Relaxed structures from a DFT study of SiCl2 adsorbed on amorphous SiO2 with 4.1 OH per nm²

They can include metastable forms and reference structures, such as a clean host or a free molecule. Learned potentials proposed many of the starting structures, and made any amorphous part.

A slab (Cl2H12O60Si30), relaxed in r2SCAN+rVV10 with the first 34 atoms held:
104
Lattice="12.0481 0 0 -0.1842 12.0409 0 0 0 32" pbc="T T F"
H 6.495 8.504 5
H 1.397 2.37 5.221
H 5.891 4.253 5.189
H 11.44 11.547 5.236
O 0.269 11.591 5.618
O 0.771 2.226 5.933
O 8.161 3.645 6.092
H 10.633 4.226 6.212
Si 6.606 3.958 6.436
Si 6.571 8.685 6.449
Si 0.771 0.764 6.654
O 7.192 10.182 6.744
H 2.94 4.14 6.884
Si 9.444 3.98 7.027
O 5.941 2.668 7.147
O 7.549 7.546 7.092
O 5.076 8.57 7.086
O 2.237 0.405 7.21
O 6.488 5.182 7.481
O 9.145 0.083 7.704
O 11.695 0.874 7.784
O 9.067 5.368 7.81
O 3.884 10.753 7.875
O 9.703 2.679 7.951
Si 7.654 6.183 7.968
Si 7.948 10.878 8
Si 3.326 0.06 8.346
Si 10.2 1.178 8.301
Si 4.285 9.267 8.312
O 8.806 9.659 8.647
O 2.967 8.441 8.835
O 6.863 11.426 9.101
O 5.329 9.28 9.562
O 2.308 11.819 9.685
Si 3.012 4.297 8.33
O 3.013 5.892 8.459
O 4.473 1.164 8.661
Si 5.359 2.518 8.663
O 4.385 3.751 8.987
O 1.811 3.584 9.153
O 7.334 6.407 9.543
Si 2.845 7.02 9.573
O 6.533 2.636 9.796
O 10.341 1.083 9.902
Si 9.197 9.474 10.217
O 1.401 6.786 10.271
O 11.742 3.254 10.546
O 10.686 9.987 10.492
O 4.129 7.031 10.577
O 9.062 3.185 10.744
Si 1.308 3.307 10.673
O 8.996 7.963 10.729
Si 7.105 11.492 10.704
Si 10.464 2.351 10.912
Si 4.954 8.402 10.912
O 7.95 0.872 11.046
Si 7.63 2.45 10.968
Si 7.652 7.084 10.97
Si 2.008 0.279 11.142
O 8.179 10.369 11.102
O 1.964 1.913 11.22
O 0.325 11.792 11.352
O 6.404 8 11.48
O 1.69 4.575 11.634
Si 1.16 6.119 11.739
O 5.86 11.345 11.731
Si 11.444 10.563 11.799
O 3.98 9.262 11.863
O 7.919 6.068 12.203
O 11.687 6.162 12.306
O 0.259 9.317 12.343
O 2.747 11.606 12.27
O 10.697 1.818 12.407
O 7.183 2.799 12.498
O 1.954 7.159 12.713
O 10.384 11.206 12.867
Si 3.352 10.265 12.97
Si 1.155 8.432 13.375
Si 5.926 11.319 13.38
Si 10.35 0.666 13.484
Si 8.158 6.548 13.747
H 8.039 10.62 13.66
O 8.769 0.906 13.816
Si 7.44 1.825 13.777
O 6.222 0.794 13.932
Si 11.226 6.498 13.854
O 9.699 7.01 13.877
O 2.281 9.47 13.893
O 7.14 10.361 13.892
O 4.558 10.711 13.941
H 7.162 8.601 14.112
O 7.153 7.649 14.312
O 0.109 7.741 14.399
O 11.457 5.146 14.686
O 7.879 5.248 14.723
O 11.258 0.748 14.799
H 7.646 3.864 14.803
O 7.481 2.859 15.061
H 11.071 1.444 15.445
H 10.91 4.857 15.425
H 7.617 5.475 15.635
Cl 9.981 3.082 16.672
Si 7.875 2.44 16.878
Cl 7.099 4.335 17.553

A slab (Cl2H12O60Si30), relaxed in r2SCAN+rVV10 with the first 34 atoms held:
104
Lattice="12.0481 0 0 -0.1842 12.0409 0 0 0 32" pbc="T T F"
H 6.495 8.504 5
H 1.397 2.37 5.221
H 5.891 4.253 5.189
H 11.44 11.547 5.236
O 0.269 11.591 5.618
O 0.771 2.226 5.933
O 8.161 3.645 6.092
H 10.633 4.226 6.212
Si 6.606 3.958 6.436
Si 6.571 8.685 6.449
Si 0.771 0.764 6.654
O 7.192 10.182 6.744
H 2.94 4.14 6.884
Si 9.444 3.98 7.027
O 5.941 2.668 7.147
O 7.549 7.546 7.092
O 5.076 8.57 7.086
O 2.237 0.405 7.21
O 6.488 5.182 7.481
O 9.145 0.083 7.704
O 11.695 0.874 7.784
O 9.067 5.368 7.81
O 3.884 10.753 7.875
O 9.703 2.679 7.951
Si 7.654 6.183 7.968
Si 7.948 10.878 8
Si 3.326 0.06 8.346
Si 10.2 1.178 8.301
Si 4.285 9.267 8.312
O 8.806 9.659 8.647
O 2.967 8.441 8.835
O 6.863 11.426 9.101
O 5.329 9.28 9.562
O 2.308 11.819 9.685
Si 3.01 4.296 8.331
O 3.006 5.892 8.462
O 4.473 1.165 8.662
Si 5.363 2.518 8.666
O 4.382 3.749 8.986
O 1.806 3.592 9.158
O 7.313 6.421 9.533
Si 2.849 7.021 9.575
O 6.532 2.64 9.802
O 10.341 1.085 9.903
Si 9.202 9.471 10.214
O 1.409 6.789 10.287
O 10.694 9.978 10.491
O 11.733 3.261 10.552
O 4.135 7.03 10.577
Si 1.3 3.307 10.674
O 8.994 7.958 10.715
Si 7.107 11.483 10.707
O 9.055 3.173 10.779
Si 10.461 2.344 10.925
Si 4.957 8.405 10.913
O 7.936 0.868 11.047
Si 7.615 2.445 10.992
Si 7.647 7.085 10.96
Si 2.013 0.28 11.142
O 8.194 10.37 11.099
O 1.955 1.913 11.22
O 0.338 11.776 11.36
O 6.404 8.001 11.493
O 1.687 4.57 11.649
O 5.871 11.297 11.735
Si 1.177 6.119 11.753
Si 11.439 10.56 11.801
O 3.964 9.258 11.853
O 7.921 6.033 12.153
O 11.71 6.148 12.35
O 0.249 9.302 12.345
O 2.766 11.622 12.269
O 10.735 1.803 12.41
O 7.144 2.788 12.515
O 1.966 7.161 12.732
O 10.384 11.205 12.867
Si 3.366 10.277 12.962
Si 1.177 8.452 13.371
Si 5.95 11.268 13.388
Si 10.334 0.665 13.491
Si 8.237 6.435 13.705
O 9.691 7.163 13.729
H 8.037 10.482 13.69
O 8.76 0.942 13.785
Si 7.404 1.815 13.803
Si 11.196 6.613 13.84
O 6.216 0.749 13.914
O 2.285 9.496 13.888
O 7.121 10.267 13.902
O 4.567 10.681 13.944
H 7.027 8.29 14.187
O 7.106 7.343 14.379
O 0.144 7.767 14.425
O 8.37 5.047 14.573
O 11.218 0.749 14.823
O 11.099 5.337 14.842
H 7.638 3.792 14.869
H 9.254 4.91 14.97
O 7.352 2.833 15.106
H 11.827 5.022 15.379
H 10.909 1.337 15.529
Cl 9.854 2.947 16.733
Cl 7.716 0.449 16.864
Si 7.685 2.565 17.025

A slab (Cl2H12O60Si30), relaxed in r2SCAN+rVV10 with the first 34 atoms held:
104
Lattice="12.0481 0 0 -0.1842 12.0409 0 0 0 32" pbc="T T F"
H 6.495 8.504 5
H 1.397 2.37 5.221
H 5.891 4.253 5.189
H 11.44 11.547 5.236
O 0.269 11.591 5.618
O 0.771 2.226 5.933
O 8.161 3.645 6.092
H 10.633 4.226 6.212
Si 6.606 3.958 6.436
Si 6.571 8.685 6.449
Si 0.771 0.764 6.654
O 7.192 10.182 6.744
H 2.94 4.14 6.884
Si 9.444 3.98 7.027
O 5.941 2.668 7.147
O 7.549 7.546 7.092
O 5.076 8.57 7.086
O 2.237 0.405 7.21
O 6.488 5.182 7.481
O 9.145 0.083 7.704
O 11.695 0.874 7.784
O 9.067 5.368 7.81
O 3.884 10.753 7.875
O 9.703 2.679 7.951
Si 7.654 6.183 7.968
Si 7.948 10.878 8
Si 3.326 0.06 8.346
Si 10.2 1.178 8.301
Si 4.285 9.267 8.312
O 8.806 9.659 8.647
O 2.967 8.441 8.835
O 6.863 11.426 9.101
O 5.329 9.28 9.562
O 2.308 11.819 9.685
Si 3.01 4.297 8.332
O 3.006 5.892 8.464
O 4.473 1.164 8.661
Si 5.361 2.518 8.665
O 4.382 3.749 8.987
O 1.806 3.592 9.159
O 7.314 6.422 9.532
Si 2.849 7.022 9.577
O 6.532 2.632 9.799
O 10.342 1.086 9.902
Si 9.202 9.47 10.213
O 1.409 6.791 10.29
O 10.692 9.982 10.49
O 11.733 3.261 10.555
O 4.135 7.031 10.579
Si 1.3 3.308 10.676
O 8.997 7.958 10.714
Si 7.108 11.484 10.706
O 9.053 3.175 10.774
Si 10.46 2.346 10.924
Si 4.96 8.403 10.914
O 7.947 0.865 11.049
Si 7.617 2.441 10.987
Si 7.65 7.083 10.96
Si 2.014 0.281 11.143
O 8.19 10.366 11.101
O 1.957 1.915 11.22
O 0.338 11.781 11.364
O 6.407 7.998 11.494
O 1.687 4.573 11.648
O 5.873 11.311 11.736
Si 1.174 6.121 11.755
Si 11.437 10.564 11.801
O 3.972 9.26 11.855
O 7.93 6.026 12.145
O 11.705 6.154 12.347
O 0.247 9.308 12.347
O 2.77 11.623 12.267
O 10.721 1.805 12.41
O 7.138 2.777 12.508
O 1.961 7.166 12.733
O 10.373 11.207 12.862
Si 3.369 10.279 12.962
Si 1.176 8.458 13.373
Si 5.957 11.262 13.387
Si 10.337 0.666 13.494
H 8.027 10.405 13.559
Si 8.252 6.409 13.702
O 9.697 7.156 13.732
O 8.769 0.953 13.823
Si 7.406 1.82 13.8
Si 11.207 6.613 13.844
O 6.238 0.733 13.942
O 2.287 9.5 13.887
O 7.131 10.255 13.884
O 4.572 10.684 13.945
H 7.021 8.242 14.204
O 7.113 7.296 14.389
O 0.141 7.779 14.429
O 8.411 5.006 14.536
O 11.244 0.734 14.811
O 11.183 5.314 14.821
H 7.651 3.792 14.897
H 9.279 4.878 14.966
O 7.344 2.829 15.104
H 10.986 1.37 15.498
H 11.722 5.262 15.612
Cl 9.878 2.948 16.683
Si 7.771 2.264 16.924
Cl 7.002 4.055 17.732

A slab (Cl2H12O60Si30), relaxed in r2SCAN+rVV10 with the first 34 atoms held:
104
Lattice="12.0481 0 0 -0.1842 12.0409 0 0 0 32" pbc="T T F"
H 6.495 8.504 5
H 1.397 2.37 5.221
H 5.891 4.253 5.189
H 11.44 11.547 5.236
O 0.269 11.591 5.618
O 0.771 2.226 5.933
O 8.161 3.645 6.092
H 10.633 4.226 6.212
Si 6.606 3.958 6.436
Si 6.571 8.685 6.449
Si 0.771 0.764 6.654
O 7.192 10.182 6.744
H 2.94 4.14 6.884
Si 9.444 3.98 7.027
O 5.941 2.668 7.147
O 7.549 7.546 7.092
O 5.076 8.57 7.086
O 2.237 0.405 7.21
O 6.488 5.182 7.481
O 9.145 0.083 7.704
O 11.695 0.874 7.784
O 9.067 5.368 7.81
O 3.884 10.753 7.875
O 9.703 2.679 7.951
Si 7.654 6.183 7.968
Si 7.948 10.878 8
Si 3.326 0.06 8.346
Si 10.2 1.178 8.301
Si 4.285 9.267 8.312
O 8.806 9.659 8.647
O 2.967 8.441 8.835
O 6.863 11.426 9.101
O 5.329 9.28 9.562
O 2.308 11.819 9.685
Si 3.021 4.296 8.327
O 3.031 5.893 8.447
O 4.472 1.163 8.659
Si 5.368 2.511 8.668
O 4.383 3.741 8.994
O 1.804 3.602 9.149
O 7.321 6.417 9.536
Si 2.858 7.016 9.563
O 6.534 2.616 9.803
O 10.358 1.104 9.903
Si 9.197 9.47 10.215
O 1.411 6.757 10.258
O 10.683 9.993 10.501
O 11.729 3.297 10.557
O 4.135 7.026 10.574
Si 1.296 3.31 10.659
O 9 7.957 10.713
Si 7.109 11.49 10.704
O 9.042 3.182 10.776
Si 10.454 2.37 10.919
Si 4.961 8.4 10.912
O 7.967 0.86 11.048
Si 7.61 2.434 11.007
Si 7.655 7.079 10.967
Si 2.009 0.275 11.143
O 8.178 10.358 11.1
O 1.938 1.913 11.209
O 0.335 11.777 11.38
O 6.406 7.993 11.491
O 1.734 4.564 11.645
Si 1.193 6.121 11.737
O 5.864 11.318 11.721
O 3.967 9.258 11.845
Si 11.413 10.578 11.819
O 7.944 6.046 12.169
O 11.736 6.112 12.348
O 2.773 11.628 12.268
O 10.731 1.836 12.408
O 0.204 9.319 12.388
O 7.116 2.773 12.509
O 1.969 7.196 12.684
O 10.335 11.24 12.859
Si 3.376 10.278 12.957
Si 1.173 8.459 13.369
Si 5.963 11.272 13.372
Si 10.306 0.704 13.483
H 8.034 10.414 13.492
Si 3.728 3.494 13.575
Si 8.257 6.448 13.727
O 9.732 7.151 13.748
Si 11.223 6.577 13.843
O 6.245 0.725 13.937
O 8.771 1.036 13.858
Si 7.368 1.881 13.874
Cl 4.553 5.373 13.85
O 2.285 9.503 13.878
O 7.151 10.266 13.85
O 4.584 10.674 13.934
H 7.073 8.343 14.148
O 7.151 7.404 14.376
O 0.177 7.73 14.425
O 8.363 5.088 14.619
O 11.273 0.73 14.774
O 11.157 5.29 14.841
Cl 2.032 3.594 14.876
H 9.26 4.92 14.949
H -0.072 4.809 15.013
H 7.472 3.732 15.064
O 7.185 2.802 15.164
H 11.228 1.463 15.39

A slab (Cl2H12O60Si30), relaxed in r2SCAN+rVV10 with the first 34 atoms held:
104
Lattice="12.0481 0 0 -0.1842 12.0409 0 0 0 32" pbc="T T F"
H 6.495 8.504 5
H 1.397 2.37 5.221
H 5.891 4.253 5.189
H 11.44 11.547 5.236
O 0.269 11.591 5.618
O 0.771 2.226 5.933
O 8.161 3.645 6.092
H 10.633 4.226 6.212
Si 6.606 3.958 6.436
Si 6.571 8.685 6.449
Si 0.771 0.764 6.654
O 7.192 10.182 6.744
H 2.94 4.14 6.884
Si 9.444 3.98 7.027
O 5.941 2.668 7.147
O 7.549 7.546 7.092
O 5.076 8.57 7.086
O 2.237 0.405 7.21
O 6.488 5.182 7.481
O 9.145 0.083 7.704
O 11.695 0.874 7.784
O 9.067 5.368 7.81
O 3.884 10.753 7.875
O 9.703 2.679 7.951
Si 7.654 6.183 7.968
Si 7.948 10.878 8
Si 3.326 0.06 8.346
Si 10.2 1.178 8.301
Si 4.285 9.267 8.312
O 8.806 9.659 8.647
O 2.967 8.441 8.835
O 6.863 11.426 9.101
O 5.329 9.28 9.562
O 2.308 11.819 9.685
Si 2.991 4.291 8.337
O 2.911 5.879 8.524
O 4.463 1.175 8.661
Si 5.356 2.528 8.666
O 4.379 3.768 8.975
O 1.807 3.529 9.146
O 7.307 6.423 9.529
Si 2.818 7.039 9.615
O 6.519 2.651 9.805
O 10.367 1.086 9.901
Si 9.205 9.463 10.223
O 1.396 6.873 10.383
O 11.709 3.307 10.535
O 4.123 7.033 10.593
O 10.706 9.924 10.569
Si 1.28 3.303 10.662
O 8.978 7.952 10.73
Si 7.125 11.507 10.702
O 9.045 3.194 10.756
Si 10.447 2.371 10.885
Si 4.954 8.41 10.903
O 7.967 0.892 11.01
Si 7.603 2.461 10.998
Si 7.622 7.087 10.96
O 8.208 10.389 11.091
Si 2.027 0.254 11.157
O 1.85 1.88 11.228
O 6.4 8.031 11.477
O 0.441 11.582 11.485
O 1.695 4.578 11.615
O 5.889 11.352 11.731
Si 1.089 6.102 11.786
O 3.962 9.281 11.815
Si 11.412 10.475 11.919
O 11.585 5.93 12.238
O 7.815 6.037 12.164
O 2.902 11.72 12.24
O 10.757 1.833 12.381
O 7.145 2.808 12.509
O -0.006 9.181 12.662
O 1.733 7.11 12.898
Si 3.425 10.335 12.913
O 10.354 11.243 12.897
H 10.876 3.415 13.364
Si 5.979 11.354 13.383
Si 10.307 0.707 13.471
Si 1.147 8.489 13.573
O 8.742 0.946 13.743
Si 10.919 5.669 13.726
Si 7.996 6.47 13.737
H 8.107 10.776 13.738
O 2.287 9.598 13.774
O 6.217 0.815 13.937
Si 7.413 1.903 13.859
O 10.495 4.113 13.913
O 9.599 6.58 13.925
O 7.221 10.425 13.884
O 4.631 10.673 13.919
H 7.288 8.706 13.974
O 7.216 7.769 14.227
O 7.362 5.312 14.703
O 11.214 0.85 14.794
O 0.571 8.054 15.022
H 7.533 3.751 15.058
O 7.492 2.777 15.182
H 6.68 5.663 15.284
H 11.025 1.559 15.413
Si 0.175 6.525 15.456
Cl 1.865 5.443 15.868
Cl 11.111 6.634 17.157

A slab (Cl2H12O60Si30), relaxed in r2SCAN+rVV10 with the first 34 atoms held:
104
Lattice="12.0481 0 0 -0.1842 12.0409 0 0 0 32" pbc="T T F"
H 6.495 8.504 5
H 1.397 2.37 5.221
H 5.891 4.253 5.189
H 11.44 11.547 5.236
O 0.269 11.591 5.618
O 0.771 2.226 5.933
O 8.161 3.645 6.092
H 10.633 4.226 6.212
Si 6.606 3.958 6.436
Si 6.571 8.685 6.449
Si 0.771 0.764 6.654
O 7.192 10.182 6.744
H 2.94 4.14 6.884
Si 9.444 3.98 7.027
O 5.941 2.668 7.147
O 7.549 7.546 7.092
O 5.076 8.57 7.086
O 2.237 0.405 7.21
O 6.488 5.182 7.481
O 9.145 0.083 7.704
O 11.695 0.874 7.784
O 9.067 5.368 7.81
O 3.884 10.753 7.875
O 9.703 2.679 7.951
Si 7.654 6.183 7.968
Si 7.948 10.878 8
Si 3.326 0.06 8.346
Si 10.2 1.178 8.301
Si 4.285 9.267 8.312
O 8.806 9.659 8.647
O 2.967 8.441 8.835
O 6.863 11.426 9.101
O 5.329 9.28 9.562
O 2.308 11.819 9.685
Si 2.984 4.276 8.328
O 2.98 5.873 8.465
Si 5.331 2.518 8.63
O 4.461 1.162 8.651
O 4.355 3.739 8.993
O 1.778 3.518 9.11
O 7.341 6.417 9.542
O 6.571 2.615 9.644
Si 2.875 7.014 9.572
O 10.292 1.123 9.915
Si 9.228 9.492 10.22
O 1.466 6.757 10.331
O 11.699 3.262 10.535
Si 1.272 3.234 10.628
O 4.176 7.025 10.551
O 10.754 9.858 10.557
O 8.969 3.258 10.742
O 8.983 7.995 10.738
Si 7.15 11.553 10.708
Si 10.368 2.42 10.9
Si 7.52 2.533 10.93
Si 4.991 8.398 10.907
Si 7.669 7.081 10.974
Si 1.974 0.212 11.148
O 7.877 0.968 11.135
O 8.314 10.506 11.084
O 1.87 1.837 11.211
O 0.309 11.669 11.395
O 6.431 8.001 11.496
O 1.774 4.456 11.59
O 5.907 11.295 11.713
Si 1.297 5.997 11.756
O 4.029 9.247 11.872
Si 11.617 10.306 11.853
O 0.618 9.09 12.132
O 6.738 3.041 12.245
O 7.979 6.058 12.179
O 11.83 6.006 12.347
O 2.742 11.562 12.266
O 10.534 1.988 12.434
O 2.145 6.945 12.782
Si 3.431 10.269 12.971
Si 1.398 8.295 13.329
Si 5.99 11.423 13.355
Si 6.87 2.421 13.749
Si 8.278 6.449 13.744
O 6.325 0.911 13.8
Si 11.38 6.456 13.849
O 9.844 6.87 13.812
Si 9.946 1.761 13.916
O 2.45 9.364 13.911
O 7.192 10.507 13.941
O 4.608 10.819 13.915
Si 10.759 10.972 13.996
O 9.843 0.139 14.085
O 8.473 2.408 14.084
H 7.347 8.527 14.085
O 7.323 7.591 14.328
O 0.26 7.715 14.341
H 7.977 10.966 14.264
H 8.566 4.389 14.624
O 8.008 5.17 14.707
O 6.034 3.258 14.826
O 11.623 5.174 14.843
H 11.25 3.291 14.901
Cl 0.445 11.64 14.857
O 10.923 2.386 15.024
H 6.375 4.148 14.995
Cl 9.951 9.579 15.247
H 11.883 5.375 15.746
